Relaxed structures: F-43m InAs(110) on Pnma Ca2Ge(011)

3 cells of InAs(110) on 1 of Ca2Ge(011), with [1-1-2] along [100]; the film is strained by +2.1% and −3.2% in the plane and +0.4% along its normal. The learned potential PET-MAD placed the film on the substrate, for up to three pairs of terminations. DFT then relaxed up to 6 Å on each side of the interface, with the rest of the substrate held and the rest of the film rigid, and the same atoms of each slab alone.

The interface (33 As, 48 Ca, 24 Ge and 33 In atoms), relaxed in r2SCAN+rVV10:
138
Lattice="7.6155 0 0 0 10.2095 0 0 0 61.44" pbc="T T F"
Ca 3.221 3.78 6.974
Ca 0.574 8.887 6.981
Ca 6.296 1.536 7.677
Ca 5.124 6.643 7.676
Ge 1.701 1.372 7.925
Ge 2.105 6.477 7.924
Ca 0.832 4.005 9.106
Ge 5.499 4.047 9.058
Ca 2.976 9.109 9.102
Ge 5.92 9.154 9.06
Ca 3.775 2.023 10.333
Ca 0.034 7.133 10.337
Ca 0.181 0.772 10.812
Ca 3.627 5.876 10.81
Ca 6.441 3.888 11.954
Ca 4.983 8.993 11.954
Ge 1.877 3.675 12.068
Ge 1.931 8.78 12.068
Ge 5.685 1.345 13.317
Ge 5.738 6.449 13.317
Ca 2.633 1.132 13.431
Ca 1.175 6.237 13.431
Ca 3.948 4.218 14.513
Ca 7.475 9.322 14.513
Ca 0.141 3.081 15.122
Ca 3.667 8.185 15.122
Ca 4.983 1.061 16.205
Ca 6.441 6.166 16.205
Ge 1.931 0.849 16.318
Ge 1.877 5.954 16.318
Ge 5.685 3.623 17.568
Ge 5.738 8.728 17.568
Ca 2.633 3.411 17.681
Ca 1.175 8.515 17.681
Ca 7.475 1.391 18.764
Ca 3.948 6.496 18.764
Ca 3.667 0.254 19.373
Ca 0.141 5.359 19.373
Ca 4.983 3.339 20.455
Ca 6.441 8.444 20.455
Ge 1.931 3.127 20.569
Ge 1.877 8.232 20.569
Ge 5.738 0.796 21.818
Ge 5.685 5.901 21.818
Ca 1.175 0.584 21.932
Ca 2.633 5.689 21.932
Ca 7.475 3.669 23.015
Ca 3.948 8.774 23.015
Ca 3.667 2.532 23.624
Ca 0.141 7.637 23.624
Ca 6.441 0.513 24.706
Ca 4.983 5.617 24.706
Ge 1.877 0.3 24.82
Ge 1.931 5.405 24.82
Ca 1.145 2.886 26.116
Ge 5.738 3.075 26.069
Ge 5.685 8.179 26.069
Ca 2.635 7.988 26.27
Ca 3.846 0.915 27.296
Ca 7.388 5.943 27.291
Ca 3.829 4.715 27.671
Ca 7.455 9.898 27.826
Ge 2.03 2.81 28.851
Ca 6.751 2.772 29.073
Ge 1.629 8.019 29.219
Ca 4.54 7.823 29.574
Ge 5.185 0.43 29.904
Ca 1.332 5.319 30.185
Ge 6.005 5.346 30.244
Ca 2.232 0.442 30.554
Ca 4.015 3.3 31.127
Ca 7.175 8.523 31.413
As 7.557 1.325 32.475
In 7.08 4.061 32.499
In 5.019 0.511 32.638
In 2.349 7.323 32.667
As 2.088 4.717 32.813
As 4.773 8.113 32.75
As 3.592 1.421 34.731
As 0.897 8.282 34.709
In 1.02 0.728 34.759
As 5.987 4.722 34.824
In 6.015 7.325 34.898
In 3.45 4.025 34.957
In 4.808 0.621 36.94
In 2.201 7.451 36.902
As 7.347 1.366 36.966
In 7.288 3.959 36.973
As 2.16 4.844 37.047
As 4.741 8.218 36.999
In 0.982 0.606 39.125
As 3.507 1.402 39.125
In 3.52 4.009 39.125
As 6.045 4.805 39.125
In 6.059 7.412 39.125
As 0.968 8.209 39.125
In 4.789 0.606 41.285
As 7.314 1.402 41.285
In 7.328 4.009 41.285
As 2.237 4.805 41.285
In 2.251 7.412 41.285
As 4.776 8.209 41.285
In 0.982 0.606 43.445
As 3.507 1.402 43.445
In 3.52 4.009 43.445
As 6.045 4.805 43.445
In 6.059 7.412 43.445
As 0.968 8.209 43.445
In 4.789 0.606 45.605
As 7.314 1.402 45.605
In 7.328 4.009 45.605
As 2.237 4.805 45.605
In 2.251 7.412 45.605
As 4.776 8.209 45.605
In 0.982 0.606 47.766
As 3.507 1.402 47.765
In 3.52 4.009 47.766
As 6.045 4.805 47.765
In 6.059 7.412 47.766
As 0.968 8.209 47.765
In 4.809 0.598 49.89
As 7.341 1.386 49.946
In 7.348 4.001 49.89
As 2.264 4.789 49.946
In 2.271 7.404 49.89
As 4.802 8.193 49.946
As 3.494 1.391 52.048
As 6.032 4.794 52.048
As 0.955 8.197 52.048
In 0.965 0.592 52.166
In 3.504 3.996 52.166
In 6.042 7.399 52.166
In 5.16 0.348 53.748
In 0.083 3.751 53.748
In 2.622 7.154 53.748
As 7.481 1.272 54.489
As 2.404 4.676 54.489
As 4.943 8.079 54.489

The strained slab of F-43m InAs(110) alone (33 As and 33 In atoms), relaxed in r2SCAN+rVV10:
66
Lattice="7.6155 0 0 0 10.2095 0 0 0 35.84" pbc="T T F"
As 7.46 1.291 6.87
As 2.383 4.694 6.87
As 4.921 8.098 6.87
In 5.141 0.363 7.612
In 0.064 3.766 7.612
In 2.602 7.169 7.613
In 0.943 0.61 9.186
In 3.482 4.013 9.186
In 6.02 7.416 9.186
As 3.476 1.405 9.321
As 6.014 4.808 9.322
As 0.937 8.211 9.322
As 7.326 1.396 11.415
As 2.249 4.799 11.414
As 4.788 8.202 11.415
In 4.792 0.607 11.474
In 7.331 4.01 11.474
In 2.254 7.414 11.474
In 0.963 0.618 13.6
As 3.488 1.414 13.6
In 3.501 4.021 13.6
As 6.026 4.817 13.6
In 6.04 7.424 13.6
As 0.949 8.22 13.6
In 4.77 0.618 15.761
As 7.295 1.414 15.76
In 7.309 4.021 15.761
As 2.218 4.817 15.76
In 2.232 7.424 15.761
As 4.757 8.22 15.76
In 0.963 0.618 17.921
As 3.488 1.414 17.92
In 3.501 4.021 17.921
As 6.026 4.817 17.92
In 6.04 7.424 17.921
As 0.949 8.22 17.92
In 4.77 0.618 20.081
As 7.295 1.414 20.08
In 7.309 4.021 20.081
As 2.218 4.817 20.08
In 2.232 7.424 20.081
As 4.757 8.22 20.08
In 0.963 0.618 22.241
As 3.488 1.414 22.241
In 3.501 4.021 22.241
As 6.026 4.817 22.241
In 6.04 7.424 22.241
As 0.949 8.22 22.241
In 4.79 0.61 24.366
As 7.322 1.398 24.421
In 7.329 4.013 24.366
As 2.245 4.801 24.421
In 2.252 7.416 24.366
As 4.783 8.204 24.421
As 3.475 1.402 26.524
As 6.013 4.806 26.524
As 0.936 8.209 26.524
In 0.946 0.604 26.641
In 3.485 4.008 26.641
In 6.023 7.411 26.641
In 5.141 0.36 28.223
In 0.064 3.763 28.223
In 2.603 7.166 28.223
As 7.462 1.284 28.964
As 2.385 4.688 28.964
As 4.924 8.091 28.964
